Relaxed structures: Ibam Ba2ZnAs2(010) on Fddd Sc2Te3(001)

3 cells of Ba2ZnAs2(010) on 3 of Sc2Te3(001), with [100] along [110]; the film is strained by +4.0% and +3.1% in the plane and −1.8% along its normal. The learned potential PET-MAD placed the film on the substrate, for up to three pairs of terminations. DFT then relaxed up to 6 Å on each side of the interface, with the rest of the substrate held and the rest of the film rigid, and the same atoms of each slab alone.

The interface (48 As, 48 Ba, 48 Sc, 72 Te and 24 Zn atoms), relaxed in r2SCAN+rVV10:
240
Lattice="7.1562 0 0 0.009 20.2377 0 0 0 64" pbc="T T F"
Te 2.53 1.778 7.596
Te 7.02 4.969 7.591
Te 4.918 8.524 7.596
Te 2.253 11.715 7.591
Te 0.15 15.27 7.596
Te 4.641 18.461 7.591
Sc 4.773 3.379 8.14
Sc 0.006 10.125 8.14
Sc 2.394 16.871 8.14
Sc 3.577 0.004 9.638
Sc 1.194 3.374 9.639
Sc 5.965 6.75 9.638
Sc 3.582 10.12 9.639
Sc 1.198 13.496 9.638
Sc 5.97 16.866 9.639
Te 6.024 1.582 9.846
Te 3.517 5.167 9.846
Te 1.256 8.328 9.846
Te 5.905 11.912 9.846
Te 3.644 15.074 9.846
Te 1.137 18.658 9.846
Te 2.397 1.708 11.762
Sc 4.773 3.376 11.832
Te 7.152 5.039 11.762
Te 4.786 8.453 11.762
Sc 0.005 10.121 11.832
Te 2.384 11.785 11.762
Te 0.018 15.199 11.762
Sc 2.394 16.867 11.832
Te 4.773 18.531 11.762
Te 5.963 1.687 13.84
Te 3.581 5.059 13.84
Te 1.196 8.433 13.84
Te 5.97 11.805 13.84
Te 3.584 15.179 13.84
Te 1.202 18.55 13.84
Sc 1.194 3.373 13.868
Sc 3.583 10.119 13.868
Sc 5.971 16.865 13.868
Sc 0 0 15.907
Te 2.404 1.661 15.897
Sc 4.772 3.373 15.888
Te 7.141 5.084 15.897
Sc 2.388 6.746 15.907
Te 4.792 8.407 15.897
Sc 0.005 10.119 15.888
Te 2.373 11.83 15.897
Sc 4.777 13.492 15.907
Te 0.025 15.153 15.897
Sc 2.393 16.865 15.888
Te 4.761 18.576 15.897
Sc 1.194 3.373 17.926
Sc 3.583 10.119 17.926
Sc 5.971 16.865 17.926
Te 5.965 1.685 17.954
Te 3.58 5.061 17.954
Te 1.197 8.431 17.954
Te 5.968 11.806 17.954
Te 3.585 15.177 17.954
Te 1.2 18.552 17.954
Sc 0 0 20.049
Te 2.386 1.688 20.021
Te 0.003 5.058 20.021
Sc 2.388 6.746 20.049
Te 4.774 8.434 20.021
Te 2.391 11.804 20.021
Sc 4.777 13.492 20.049
Te 0.006 15.179 20.021
Te 4.78 18.55 20.021
Sc 3.578 0 22.088
Te 5.947 1.712 22.078
Sc 1.194 3.373 22.069
Te 3.598 5.034 22.078
Sc 5.967 6.746 22.088
Te 1.179 8.457 22.078
Sc 3.583 10.119 22.069
Te 5.987 11.78 22.078
Sc 1.199 13.492 22.088
Te 3.567 15.203 22.078
Sc 5.971 16.865 22.069
Te 1.219 18.526 22.078
Sc 0 0 24.107
Te 2.387 1.686 24.136
Te 7.158 5.06 24.136
Sc 2.388 6.746 24.107
Te 4.776 8.432 24.136
Te 2.39 11.806 24.136
Sc 4.777 13.492 24.107
Te 0.008 15.177 24.136
Te 4.778 18.552 24.136
Sc 3.568 -0.001 26.052
Te 5.951 1.696 26.141
Te 1.197 18.526 26.134
Te 3.658 5.092 26.194
Te 1.245 8.424 26.233
Te 5.914 11.835 26.238
Sc 1.135 13.476 26.245
Te 3.494 15.174 26.175
Sc 6.03 6.769 26.254
Te 2.275 1.85 27.991
Te 4.855 18.374 27.991
Sc 4.83 3.392 28.235
Sc 2.318 16.856 28.242
Sc 7.154 20.22 28.164
Te 0.118 4.984 28.331
Sc 2.488 6.731 28.301
Sc 7.153 10.116 28.281
Sc 4.645 13.549 28.269
Te 7.047 15.267 28.338
Te 4.859 8.413 28.402
Te 2.275 11.889 28.436
Sc 3.519 20.2 29.526
Te 1.329 8.517 30.25
Te 5.734 1.418 30.281
Te 3.794 5.028 30.284
Te 5.816 11.834 30.254
Te 3.421 15.252 30.321
Te 1.342 18.721 30.312
Sc 6.224 6.709 30.405
Sc 0.947 13.613 30.425
Ba 6.488 17.257 32.916
Ba 6.137 3.466 32.988
Ba 2.955 6.919 32.984
Ba 6.726 10.026 32.965
As 6.47 6.72 33.074
Ba 3.991 13.4 33.066
As 0.419 13.747 33.139
Ba 3.247 0.279 33.2
As 2.479 3.502 33.54
As 2.897 17.299 33.583
As 6.988 0.162 33.672
As 2.965 10.234 33.723
Zn 1.653 15.447 34.623
Zn 1.579 12.025 34.829
Zn 1.137 1.923 34.998
Zn 1.183 5.018 34.977
Zn 1.318 18.766 35.038
Zn 1.717 8.924 35.434
As 2.95 13.771 36.227
As 7.137 16.98 36.25
As 6.788 3.595 36.33
As 2.479 6.804 36.337
As 0.015 10.495 36.278
As 2.668 0.279 36.409
Ba 6.198 6.965 36.494
Ba 6.618 13.853 36.611
Ba 3.478 3.554 36.721
Ba 3.606 17.08 36.712
Ba 6.182 0.188 36.756
Ba 3.917 10.732 36.832
Ba 2.742 0.28 39.664
Ba 7.111 3.649 39.665
Ba 2.745 7.026 39.664
Ba 7.114 10.395 39.665
Ba 2.748 13.772 39.664
Ba 7.117 17.141 39.665
As 6.324 0.261 40.055
As 3.524 3.672 40.057
As 6.327 7.007 40.055
As 3.527 10.418 40.057
As 6.33 13.752 40.055
As 3.53 17.164 40.057
Zn 4.925 1.965 41.474
Zn 4.93 5.339 41.486
Zn 4.928 8.711 41.474
Zn 4.933 12.085 41.486
Zn 4.931 15.457 41.474
Zn 4.936 18.831 41.486
As 3.523 0.297 42.904
As 6.331 3.634 42.903
As 3.526 7.043 42.904
As 6.334 10.38 42.903
As 3.529 13.789 42.904
As 6.337 17.126 42.903
Ba 7.11 0.279 43.297
Ba 2.743 3.652 43.296
Ba 7.113 7.024 43.297
Ba 2.746 10.398 43.296
Ba 7.116 13.77 43.297
Ba 2.749 17.144 43.296
Ba 3.531 0.276 46.264
Ba 6.322 3.653 46.262
Ba 3.534 7.022 46.264
Ba 6.325 10.399 46.262
Ba 3.537 13.768 46.264
Ba 6.328 17.145 46.262
As 7.101 0.299 46.655
As 2.747 3.634 46.653
As 7.104 7.045 46.655
As 2.75 10.38 46.653
As 7.107 13.791 46.655
As 2.753 17.125 46.653
Zn 1.35 1.966 48.084
Zn 1.349 5.338 48.072
Zn 1.353 8.712 48.084
Zn 1.352 12.084 48.072
Zn 1.356 15.458 48.084
Zn 1.355 18.83 48.072
As 2.751 0.261 49.501
As 7.103 3.67 49.502
As 2.754 7.007 49.501
As 7.106 10.416 49.502
As 2.757 13.753 49.501
As 7.109 17.162 49.502
Ba 6.32 0.279 49.894
Ba 3.533 3.651 49.895
Ba 6.323 7.025 49.894
Ba 3.536 10.397 49.895
Ba 6.326 13.771 49.894
Ba 3.539 17.143 49.895
Ba 2.705 0.272 52.831
Ba 7.147 3.648 52.835
Ba 2.708 7.018 52.831
Ba 7.151 10.394 52.835
Ba 2.711 13.764 52.831
Ba 7.153 17.14 52.835
As 6.358 0.28 53.244
As 3.49 3.649 53.245
As 6.361 7.026 53.244
As 3.493 10.395 53.245
As 6.364 13.772 53.244
As 3.496 17.141 53.245
Zn 4.923 1.961 54.58
Zn 4.929 5.334 54.578
Zn 4.926 8.707 54.58
Zn 4.932 12.079 54.578
Zn 4.929 15.453 54.58
Zn 4.935 18.826 54.578
As 3.538 0.276 56.026
As 6.31 3.65 56.027
As 3.541 7.022 56.026
As 6.313 10.396 56.027
As 3.544 13.768 56.026
As 6.316 17.142 56.027
Ba 6.921 0.277 56.459
Ba 2.932 3.649 56.459
Ba 6.924 7.023 56.459
Ba 2.935 10.395 56.459
Ba 6.927 13.769 56.459
Ba 2.938 17.14 56.459

The strained slab of Ibam Ba2ZnAs2(010) alone (48 As, 48 Ba and 24 Zn atoms), relaxed in r2SCAN+rVV10:
120
Lattice="7.1562 0 0 0.009 20.2377 0 0 0 38.4" pbc="T T F"
Ba 3.345 0.326 7.529
Ba 6.477 3.699 7.528
Ba 3.348 7.073 7.529
Ba 6.479 10.447 7.528
Ba 3.35 13.819 7.529
Ba 6.483 17.191 7.528
As 7.08 0.327 7.92
As 2.74 3.7 7.92
As 7.083 7.073 7.92
As 2.742 10.446 7.921
As 7.086 13.819 7.921
As 2.746 17.192 7.921
Zn 1.332 2.013 9.367
Zn 1.334 5.386 9.366
Zn 1.334 8.759 9.367
Zn 1.336 12.132 9.367
Zn 1.337 15.505 9.368
Zn 1.339 18.878 9.367
As 2.763 0.328 10.735
As 7.057 3.699 10.735
As 2.766 7.074 10.735
As 7.059 10.445 10.735
As 2.769 13.819 10.735
As 7.063 17.192 10.735
Ba 6.277 0.327 11.117
Ba 3.543 3.699 11.117
Ba 6.28 7.072 11.117
Ba 3.545 10.444 11.117
Ba 6.282 13.818 11.117
Ba 3.549 17.191 11.117
Ba 2.726 0.325 14.088
Ba 7.095 3.694 14.09
Ba 2.729 7.071 14.088
Ba 7.098 10.44 14.09
Ba 2.732 13.817 14.088
Ba 7.101 17.186 14.09
As 6.308 0.305 14.479
As 3.508 3.717 14.481
As 6.311 7.051 14.479
As 3.511 10.463 14.481
As 6.314 13.797 14.479
As 3.514 17.209 14.481
Zn 4.909 2.01 15.898
Zn 4.914 5.384 15.911
Zn 4.912 8.756 15.898
Zn 4.917 12.13 15.911
Zn 4.915 15.502 15.898
Zn 4.92 18.875 15.911
As 3.507 0.342 17.328
As 6.315 3.679 17.327
As 3.511 7.088 17.328
As 6.318 10.425 17.327
As 3.514 13.834 17.328
As 6.321 17.171 17.327
Ba 7.094 0.323 17.721
Ba 2.727 3.697 17.72
Ba 7.097 7.069 17.721
Ba 2.73 10.443 17.72
Ba 7.1 13.815 17.721
Ba 2.733 17.188 17.72
Ba 3.515 0.321 20.688
Ba 6.306 3.698 20.687
Ba 3.518 7.067 20.688
Ba 6.309 10.444 20.687
Ba 3.521 13.813 20.688
Ba 6.312 17.19 20.687
As 7.085 0.344 21.079
As 2.731 3.678 21.078
As 7.088 7.09 21.079
As 2.734 10.424 21.078
As 7.091 13.836 21.079
As 2.737 17.17 21.078
Zn 1.334 2.011 22.509
Zn 1.333 5.383 22.496
Zn 1.337 8.757 22.509
Zn 1.336 12.129 22.496
Zn 1.34 15.502 22.509
Zn 1.339 18.875 22.496
As 2.735 0.306 23.925
As 7.087 3.715 23.926
As 2.738 7.052 23.925
As 7.09 10.461 23.926
As 2.741 13.798 23.925
As 7.093 17.207 23.926
Ba 6.304 0.324 24.318
Ba 3.517 3.696 24.319
Ba 6.307 7.07 24.318
Ba 3.52 10.442 24.319
Ba 6.31 13.816 24.318
Ba 3.523 17.188 24.319
Ba 2.689 0.317 27.255
Ba 7.132 3.693 27.259
Ba 2.692 7.063 27.255
Ba 7.135 10.439 27.259
Ba 2.695 13.808 27.255
Ba 7.138 17.185 27.259
As 6.342 0.325 27.669
As 3.474 3.694 27.669
As 6.345 7.071 27.669
As 3.477 10.44 27.669
As 6.348 13.817 27.669
As 3.48 17.186 27.669
Zn 4.907 2.006 29.004
Zn 4.913 5.378 29.003
Zn 4.91 8.752 29.004
Zn 4.916 12.124 29.003
Zn 4.913 15.498 29.004
Zn 4.919 18.87 29.003
As 3.522 0.321 30.45
As 6.294 3.695 30.451
As 3.525 7.067 30.45
As 6.297 10.441 30.451
As 3.528 13.813 30.45
As 6.3 17.187 30.451
Ba 6.905 0.322 30.884
Ba 2.916 3.693 30.884
Ba 6.908 7.067 30.884
Ba 2.919 10.439 30.884
Ba 6.911 13.813 30.884
Ba 2.922 17.185 30.884
